Relaxed surfaces of ZnIn2O4 (Fd-3m)

Miller indices refer to the conventional cell with roughly a = 9.1 Å. A slab's termination, or an adsorbate's site, needn't be the most stable one. Unless it was free, the lattice is the bulk crystal's, which may come from another functional.

A (111) slab with In beyond the crystal's formula (In9O16Zn4, net moment 1 μB), relaxed in r2SCAN:
29
Lattice="6.3112 0 0 -3.1556 5.4656 0 0 0 24.6461" pbc="T T F"
In 1.578 2.733 6.973
O 1.578 1.016 8.421
O 0.091 3.591 8.421
O 3.065 3.591 8.421
Zn -1.578 4.555 8.351
O 4.733 0.911 8.69
In -0.007 1.818 9.732
In 3.163 1.818 9.732
In 1.578 4.563 9.732
O 1.578 2.733 10.883
O 3.203 0.027 11.019
O 6.264 0.027 11.019
O 4.733 2.679 11.019
Zn -1.578 4.555 11.747
In 4.733 0.911 12.323
Zn 1.578 2.733 12.899
O -0.047 1.795 13.628
O 3.203 1.795 13.628
O 1.578 4.609 13.628
O -1.578 4.555 13.763
In 3.163 0.004 14.914
In 6.304 0.004 14.914
In 4.733 2.725 14.914
O 4.733 0.911 15.956
O 1.578 0.806 16.225
O -0.091 3.696 16.225
O 3.246 3.696 16.225
Zn 1.578 2.733 16.295
In -1.578 4.555 17.673

A (111) slab with Zn2O2 beyond the crystal's formula (In16O34Zn10), relaxed in r2SCAN:
60
Lattice="6.3112 0 0 0 10.9312 0 0 0 27.2843" pbc="T T F"
O 4.733 4.172 7.094
Zn 4.733 5.512 8.284
In 4.733 2.717 8.457
O 4.733 1.061 9.649
Zn 4.733 10.001 9.687
O 3.288 3.587 9.823
O 6.179 3.587 9.823
O 0.02 9.099 9.845
O 3.136 9.099 9.845
Zn 1.578 4.491 9.852
O 1.578 6.338 9.886
O 4.733 6.318 9.888
O 1.578 0.999 9.992
In 1.578 10.018 10.899
In 0.043 7.327 10.973
In 3.112 7.327 10.973
In 0.012 1.798 11.112
In 3.144 1.798 11.112
In 4.733 4.523 11.22
O 1.578 8.219 12.217
O 0.062 0.031 12.326
O 3.094 0.031 12.326
O 1.578 2.709 12.346
O 4.733 2.68 12.281
O 3.214 5.514 12.325
O 6.252 5.514 12.325
O 4.733 8.07 12.292
Zn 4.733 9.988 12.949
Zn 1.578 4.583 13.107
In 1.578 0.911 13.642
In 4.733 6.377 13.642
Zn 1.578 8.171 14.177
Zn 4.733 2.765 14.335
O 1.578 10.044 14.938
O 0.062 1.791 14.959
O 3.094 1.791 14.959
O 4.733 4.683 14.992
O 3.214 7.239 14.959
O 6.252 7.239 14.959
O 4.733 10.073 15.003
O 1.578 4.534 15.068
In 4.733 8.23 16.064
In 0.012 0.023 16.173
In 3.144 0.023 16.173
In 0.043 5.426 16.311
In 3.112 5.426 16.311
In 1.578 2.735 16.385
O 1.578 0.823 17.292
O 0.02 3.654 17.44
O 3.136 3.654 17.44
O 1.578 6.415 17.398
O 4.733 6.435 17.396
Zn 1.578 8.262 17.432
O 3.288 9.166 17.461
O 6.179 9.166 17.461
O 4.733 0.761 17.635
Zn 4.733 2.752 17.598
In 4.733 10.036 18.827
Zn 4.733 7.241 19.001
O 4.733 8.581 20.19

A (111) slab with In2ZnO2 beyond the crystal's formula (In24O46Zn12), relaxed in r2SCAN:
82
Lattice="6.3112 0 0 0 10.9312 0 0 0 29.7991" pbc="T T F"
In 4.733 2.772 6.82
O 4.733 1.063 8.431
Zn 4.733 10.078 8.424
O 3.298 3.672 8.517
O 6.169 3.672 8.517
Zn 1.578 4.505 8.492
O 1.578 0.97 8.635
O 3.18 9.037 8.585
O 6.287 9.037 8.585
O 1.578 6.37 8.701
In 1.578 10.027 9.544
In 3.159 1.804 9.7
In 6.307 1.804 9.7
In 0.088 7.373 9.798
In 3.067 7.373 9.798
In 4.733 4.435 9.889
O 0.062 0.025 10.981
O 3.093 0.025 10.981
O 1.578 2.696 10.993
O 4.733 2.657 10.99
O 3.261 5.536 10.978
O 6.206 5.536 10.978
O 4.733 8.063 10.984
O 1.578 8.267 11.018
Zn 1.578 4.539 11.7
Zn 4.733 10.064 11.685
In 1.578 0.873 12.263
In 4.733 6.404 12.345
Zn 4.733 2.693 12.996
Zn 1.578 8.231 13.001
O 0.088 1.764 13.625
O 3.068 1.764 13.625
O 4.733 4.644 13.63
O 1.578 4.572 13.69
O 3.233 7.248 13.664
O 6.234 7.248 13.664
O 4.733 10.007 13.702
O 1.578 10.116 13.66
In 0 0 14.9
In 3.156 0 14.9
In 1.578 2.723 14.866
In 0 5.466 14.9
In 3.156 5.466 14.9
In 4.733 8.209 14.933
O 4.733 0.815 16.14
O 1.578 0.924 16.097
O 0.077 3.683 16.135
O 3.078 3.683 16.135
O 4.733 6.359 16.109
O 1.578 6.288 16.169
O 3.243 9.167 16.174
O 6.223 9.167 16.174
Zn 4.733 2.701 16.798
Zn 1.578 8.238 16.803
In 1.578 4.528 17.455
In 4.733 10.058 17.536
Zn 1.578 0.867 18.114
Zn 4.733 6.392 18.099
O 4.733 2.664 18.781
O 1.578 2.869 18.815
O 0.105 5.395 18.821
O 3.05 5.395 18.821
O 4.733 8.236 18.807
O 1.578 8.274 18.809
O 3.218 10.906 18.818
O 6.249 10.906 18.818
In 1.578 6.496 19.911
In 3.244 3.558 20.001
In 6.223 3.558 20.001
In 0.004 9.128 20.099
In 3.152 9.128 20.099
In 4.733 0.904 20.255
O 4.733 4.561 21.098
O 0.024 1.894 21.214
O 3.131 1.894 21.214
O 4.733 9.961 21.164
Zn 4.733 6.426 21.307
O 0.142 7.259 21.282
O 3.014 7.259 21.282
Zn 1.578 0.853 21.375
O 1.578 9.869 21.368
In 1.578 8.159 22.979

A (111) slab with ZnO2 beyond the crystal's formula (In22O46Zn12, net moment 1.7 μB), relaxed in r2SCAN:
80
Lattice="6.3112 0 0 0 10.9312 0 0 0 28.5109" pbc="T T F"
Zn 5.62 6.812 7.468
Zn 1.564 0.941 7.756
O 0.314 5.381 7.811
O 4.742 8.303 7.823
O 6.286 0.01 7.919
O 1.558 2.784 7.914
O 3.112 10.881 7.912
O 4.59 2.755 8.025
O 1.471 8.049 8.074
In 6.236 3.634 8.937
In 4.684 0.869 9
In 3.131 9.048 8.954
In 6.278 9.175 9.088
In 3.043 3.486 9.194
In 1.495 6.342 9.296
O 6.228 1.851 10.326
O 1.543 4.504 10.305
O 4.666 4.491 10.292
O 4.671 9.992 10.265
O 3.214 1.778 10.441
O 0.006 7.342 10.444
O 3.078 7.289 10.354
O 1.575 9.929 10.36
Zn 1.536 0.88 11.061
Zn 4.704 6.359 11.07
In 4.769 2.708 11.641
In 1.576 8.249 11.679
Zn 4.72 10.025 12.276
Zn 1.589 4.548 12.374
O 4.74 0.992 13.006
O 3.25 3.592 12.973
O 6.24 3.599 12.973
O 1.582 6.474 12.982
O 0.064 9.081 13.013
O 3.082 9.073 13.004
O 1.57 0.906 13.08
O 4.729 6.373 13.077
In 4.738 4.549 14.24
In 0 1.822 14.255
In 3.156 1.822 14.255
In 0 7.287 14.255
In 3.156 7.287 14.255
In 1.573 10.026 14.271
O 4.741 2.737 15.43
O 1.583 8.202 15.433
O 0.071 0.044 15.538
O 3.061 0.051 15.537
O 1.571 2.652 15.505
O 3.229 5.502 15.506
O 6.247 5.494 15.498
O 4.729 8.101 15.529
Zn 4.722 10.027 16.137
Zn 1.591 4.55 16.234
In 4.735 6.326 16.832
In 1.543 0.936 16.87
Zn 4.775 2.764 17.45
Zn 1.607 8.216 17.44
O 3.097 1.866 18.07
O 6.305 7.233 18.067
O 0.083 1.793 18.184
O 1.64 4.583 18.246
O 4.736 4.646 18.151
O 3.233 7.286 18.157
O 1.645 10.084 18.219
O 4.768 10.071 18.206
In 4.816 8.233 19.214
In 3.268 0.158 19.317
In 0.033 5.4 19.423
In 1.627 2.775 19.51
In 0.075 0.01 19.574
In 3.18 5.526 19.557
O 4.84 6.526 20.437
O 1.721 0.889 20.485
O 4.754 0.859 20.597
O 0.025 3.634 20.591
O 3.199 3.694 20.599
O 1.569 6.272 20.688
O 5.997 9.194 20.7
Zn 4.747 2.703 20.755
Zn 0.691 7.763 21.042

A (111) slab with In3O4 beyond the crystal's formula (In11O20Zn4), relaxed in r2SCAN:
35
Lattice="6.3112 0 0 -3.1556 5.4656 0 0 0 27.1609" pbc="T T F"
O -1.578 4.555 7.213
O 1.578 2.733 7.397
In 1.578 0.866 8.413
In -0.039 3.667 8.413
In 3.195 3.667 8.413
O 0.031 1.839 9.599
O 3.125 1.84 9.599
O 1.578 4.519 9.599
O -1.578 4.555 9.771
Zn 4.733 0.911 10.389
In 1.578 2.733 10.957
Zn -1.578 4.555 11.716
O 1.578 1.021 12.313
O 0.095 3.589 12.313
O 3.06 3.589 12.313
O 4.733 0.911 12.38
In 0 1.822 13.58
In 3.156 1.822 13.58
In 1.578 4.555 13.58
O 3.251 0.055 14.848
O 6.216 0.055 14.848
O 4.733 2.623 14.848
O 1.578 2.733 14.78
Zn -1.578 4.555 15.445
In 4.733 0.911 16.204
Zn 1.578 2.733 16.772
O -1.578 4.555 17.39
O -0.031 1.804 17.562
O 3.186 1.804 17.562
O 1.578 4.59 17.562
In -1.578 2.778 18.748
In -3.116 5.443 18.748
In -0.039 5.443 18.748
O 4.734 0.911 19.763
O -1.578 4.555 19.948

A (111) slab with In4ZnO2 beyond the crystal's formula (In18O30Zn8, net moment 1.7 μB), relaxed in r2SCAN:
56
Lattice="6.3112 0 0 0 10.9312 0 0 0 24.6461" pbc="T T F"
In 4.733 2.749 6.807
In 1.578 8.178 6.792
Zn 1.578 4.57 8.39
O 1.578 6.476 8.447
Zn 4.733 10.001 8.396
O 4.733 1.002 8.487
O 3.211 3.542 8.466
O 6.256 3.542 8.466
O 0.111 9.115 8.466
O 3.045 9.115 8.466
O 4.733 6.372 8.671
In 4.733 4.557 9.701
In 0 7.283 9.697
In 3.155 7.283 9.697
In 3.165 1.826 9.753
In 6.302 1.826 9.753
In 1.578 10 9.758
O 4.733 2.73 10.918
O 1.578 8.194 10.908
O 0.061 0.038 11.009
O 3.095 0.038 11.009
O 1.578 2.656 11.015
O 3.214 5.491 11.01
O 6.253 5.491 11.01
O 4.733 8.136 11.001
Zn 1.578 4.602 11.736
Zn 4.733 9.975 11.731
In 1.578 0.911 12.323
In 4.733 6.377 12.323
Zn 4.733 2.778 12.915
Zn 1.578 8.151 12.91
O 0.061 1.783 13.638
O 3.095 1.783 13.638
O 4.733 4.617 13.645
O 3.214 7.262 13.636
O 6.253 7.262 13.636
O 1.578 10.097 13.632
O 1.578 4.559 13.738
O 4.733 10.024 13.728
In 1.578 2.753 14.888
In 0 5.47 14.949
In 3.155 5.47 14.949
In 4.733 8.197 14.945
In 3.165 10.927 14.893
In 6.302 10.927 14.893
O 4.733 6.381 15.976
O 4.733 0.82 16.159
Zn 4.733 2.752 16.25
O 0.111 3.638 16.18
O 3.045 3.638 16.18
O 1.578 6.277 16.199
O 3.211 9.212 16.18
O 6.256 9.212 16.18
Zn 1.578 8.183 16.256
In 4.733 10.004 17.84
In 1.578 4.575 17.854
